Relaxed crystal structures

HfTi2N2 (Immm), relaxed in PBEsol:
{"group": "Immm", "cell": {"a": 3.097, "b": 4.091, "c": 9.537}, "sites": [["Hf", "2a", 0, 0, 0], ["Ti", "4i", 0, 0, 0.3108], ["N", "4j", 0.5, 0, 0.1656]]}
